Relaxed crystal structures

KSc(CO3)2 (R-3), relaxed in HSE06:
{"group": "R-3", "cell": {"a": 5.029, "c": 17.873}, "sites": [["K", "3a", 0, 0, 0], ["Sc", "3b", 0, 0, 0.5], ["C", "6c", 0, 0, 0.2334], ["O", "18f", 0.0508, 0.4577, 0.9012]]}

LaYO2(C2O4) (Cm), relaxed in HSE06:
{"group": "Cm", "cell": {"a": 5.719, "b": 5.73, "c": 7.854, "beta": 83.61}, "sites": [["La", "2a", 0, 0, 0.166], ["Y", "2a", 0.5391, 0, 0.8688], ["O", "4b", 0.2725, 0.2504, 0.0068], ["O", "4b", 0.2407, 0.2314, 0.3885], ["O", "4b", 0.3288, 0.2305, 0.6586], ["C", "4b", 0.2859, 0.1344, 0.523]]}

LiAl(CO3)2 (P-31c), relaxed in HSE06:
{"group": "P-31c", "cell": {"a": 4.534, "c": 10.068}, "sites": [["Al", "2b", 0, 0, 0], ["Li", "2c", "1/3", "2/3", 0.25], ["C", "4f", "2/3", "1/3", 0.1076], ["O", "12i", 0.9308, 0.3014, 0.11]]}

LiBC2O6 (I-42d), relaxed in HSE06:
{"group": "I-42d", "cell": {"a": 6.71, "c": 9.02}, "sites": [["B", "4a", 0, 0, 0], ["Li", "4b", 0, 0, 0.5], ["C", "8d", 0.2438, 0.25, 0.125], ["O", "8d", 0.428, 0.25, 0.125], ["O", "16e", 0.1501, 0.0856, 0.0976]]}

ZnBe(CO3)2 (I-42d), relaxed in HSE06:
{"group": "I-42d", "cell": {"a": 6.836, "c": 9.179}, "sites": [["Be", "4a", 0, 0, 0], ["Zn", "4b", 0, 0, 0.5], ["C", "8d", 0.2511, 0.25, 0.125], ["O", "8d", 0.443, 0.25, 0.125], ["O", "16e", 0.1679, 0.0889, 0.1027]]}
